Relaxed structures: P63mc PbI2(0001) [4H polytype] on R3m MoS2(0001)

4 cells of PbI2(0001) on 9 of MoS2(0001), with [1-210] along [1-210]; the film is strained by +4.3% and +4.3% in the plane and −4.8% along its normal. The learned potential PET-MAD placed the film on the substrate, for up to three pairs of terminations. DFT then relaxed up to 6 Å on each side of the interface, with the rest of the substrate held and the rest of the film rigid, and the same atoms of each slab alone.

The interface (32 I, 36 Mo, 16 Pb and 72 S atoms), relaxed in r2SCAN+rVV10:
156
Lattice="9.5327 0 0 -4.7663 8.2555 0 0 0 64" pbc="T T F"
S 1.587 0.926 7.557
S 4.764 0.926 7.557
S 7.942 0.926 7.557
S -0.002 3.678 7.557
S 3.175 3.678 7.557
S 6.353 3.678 7.557
S -1.591 6.43 7.557
S 1.587 6.43 7.557
S 4.764 6.43 7.557
Mo -0.002 0.009 9.112
Mo 3.175 0.009 9.112
Mo 6.353 0.009 9.112
Mo -1.591 2.76 9.112
Mo 1.586 2.76 9.112
Mo 4.764 2.76 9.112
Mo -3.18 5.512 9.112
Mo -0.002 5.512 9.112
Mo 3.175 5.512 9.112
S 1.587 0.927 10.665
S 4.764 0.927 10.665
S 7.942 0.927 10.665
S -0.002 3.679 10.665
S 3.176 3.679 10.665
S 6.353 3.679 10.665
S -1.591 6.431 10.665
S 1.587 6.431 10.665
S 4.764 6.431 10.665
S 0 0 13.7
S 3.178 0 13.7
S 6.355 0 13.7
S -1.589 2.752 13.7
S 1.589 2.752 13.7
S 4.766 2.752 13.7
S -3.178 5.504 13.7
S 0 5.504 13.7
S 3.178 5.504 13.7
Mo 0 1.835 15.255
Mo 3.178 1.835 15.255
Mo 6.355 1.835 15.255
Mo -1.589 4.586 15.255
Mo 1.589 4.586 15.255
Mo 4.766 4.586 15.255
Mo -3.178 7.338 15.255
Mo 0 7.338 15.255
Mo 3.178 7.338 15.255
S 0 0 16.81
S 3.178 0 16.81
S 6.355 0 16.81
S -1.589 2.752 16.81
S 1.589 2.752 16.81
S 4.766 2.752 16.81
S -3.178 5.504 16.81
S 0 5.504 16.81
S 3.178 5.504 16.81
S 0 1.835 19.903
S 3.178 1.835 19.903
S 6.355 1.835 19.903
S -1.589 4.586 19.903
S 1.589 4.586 19.903
S 4.766 4.586 19.903
S -3.178 7.338 19.903
S 0 7.338 19.903
S 3.178 7.338 19.903
Mo 1.589 0.917 21.457
Mo 4.766 0.917 21.457
Mo 7.944 0.917 21.457
Mo 0 3.669 21.457
Mo 3.178 3.669 21.457
Mo 6.355 3.669 21.457
Mo -1.589 6.421 21.457
Mo 1.589 6.421 21.457
Mo 4.766 6.421 21.457
S 0 1.835 23.012
S 3.178 1.835 23.012
S 6.355 1.835 23.012
S -1.589 4.586 23.012
S 1.589 4.586 23.012
S 4.766 4.586 23.012
S -3.178 7.338 23.012
S 0 7.338 23.012
S 3.178 7.338 23.012
S 1.594 0.901 26.049
S 4.765 0.902 26.047
S 7.946 0.896 26.034
S 0.008 3.659 26.033
S 3.179 3.659 26.045
S 6.35 3.659 26.033
S -1.587 6.413 26.047
S 1.593 6.407 26.045
S 4.766 6.407 26.046
Mo 1.59 2.737 27.596
Mo 4.768 2.737 27.596
Mo 7.945 2.737 27.575
Mo 0.001 5.489 27.595
Mo 3.179 5.489 27.603
Mo 6.357 5.489 27.595
Mo -1.587 8.241 27.609
Mo 1.59 8.241 27.597
Mo 4.768 8.241 27.598
S 7.946 0.916 29.14
S -0.009 3.651 29.137
S 6.366 3.651 29.137
S 1.584 0.909 29.161
S 4.776 0.91 29.162
S 3.179 3.654 29.157
S -1.587 6.398 29.159
S 1.588 6.408 29.158
S 4.771 6.409 29.158
I -1.582 8.138 32.627
I 0.873 4.049 32.683
I 5.497 4.051 32.684
I 3.184 8.062 32.675
Pb 0.806 1.254 34.392
Pb 5.554 1.256 34.392
Pb -1.585 5.399 34.393
Pb 3.181 5.389 34.508
I 7.95 2.637 36.144
I 3.184 2.572 36.19
I -3.912 6.795 36.194
I 0.747 6.796 36.192
I 0.804 4.008 39.419
I 5.57 4.008 39.419
I -1.579 8.136 39.419
I 3.187 8.136 39.419
Pb 3.188 2.63 41.182
Pb 7.954 2.63 41.182
Pb 0.805 6.757 41.182
Pb 5.571 6.757 41.182
I 0.805 1.254 42.946
I 5.571 1.254 42.946
I -1.578 5.382 42.946
I 3.188 5.382 42.946
I 0.806 4.015 46.134
I 5.572 4.015 46.134
I -1.577 8.142 46.134
I 3.189 8.142 46.134
Pb 0.807 1.261 47.904
Pb 5.573 1.261 47.904
Pb -1.577 5.389 47.904
Pb 3.19 5.389 47.904
I 3.19 2.638 49.667
I 7.957 2.638 49.667
I 0.807 6.766 49.667
I 5.573 6.766 49.667
I 0.812 4.01 52.905
I 5.578 4.01 52.905
I -1.571 8.137 52.905
I 3.195 8.137 52.905
Pb 3.198 2.635 54.668
Pb 7.965 2.635 54.668
Pb 0.815 6.763 54.668
Pb 5.582 6.763 54.668
I 0.813 1.259 56.443
I 5.579 1.259 56.443
I -1.571 5.387 56.443
I 3.196 5.387 56.443

The strained slab of P63mc PbI2(0001) [4H polytype] alone (32 I and 16 Pb atoms), relaxed in r2SCAN+rVV10:
48
Lattice="9.5327 0 0 -4.7663 8.2555 0 0 0 38.4" pbc="T T F"
I 0.801 4.002 7.308
I 5.568 4.004 7.306
I -1.584 8.131 7.306
I 3.183 8.132 7.305
Pb 0.798 1.251 9.079
Pb 5.564 1.252 9.078
Pb -1.583 5.381 9.079
Pb 3.183 5.381 9.078
I 3.18 2.63 10.84
I 7.948 2.629 10.839
I 0.801 6.758 10.841
I 5.567 6.756 10.839
I 0.804 4.008 14.071
I 5.57 4.008 14.071
I -1.579 8.136 14.071
I 3.187 8.136 14.071
Pb 3.188 2.63 15.834
Pb 7.954 2.63 15.834
Pb 0.805 6.757 15.834
Pb 5.571 6.757 15.834
I 0.805 1.254 17.598
I 5.571 1.254 17.598
I -1.578 5.382 17.598
I 3.188 5.382 17.598
I 0.806 4.015 20.786
I 5.572 4.015 20.786
I -1.577 8.142 20.786
I 3.189 8.142 20.786
Pb 0.807 1.261 22.556
Pb 5.573 1.261 22.556
Pb -1.577 5.389 22.556
Pb 3.19 5.389 22.556
I 3.19 2.638 24.319
I 7.957 2.638 24.319
I 0.807 6.766 24.319
I 5.573 6.766 24.319
I 0.812 4.01 27.558
I 5.578 4.01 27.558
I -1.571 8.137 27.558
I 3.195 8.137 27.558
Pb 3.198 2.635 29.32
Pb 7.965 2.635 29.32
Pb 0.815 6.763 29.32
Pb 5.582 6.763 29.32
I 0.813 1.259 31.095
I 5.579 1.259 31.095
I -1.571 5.387 31.095
I 3.196 5.387 31.095
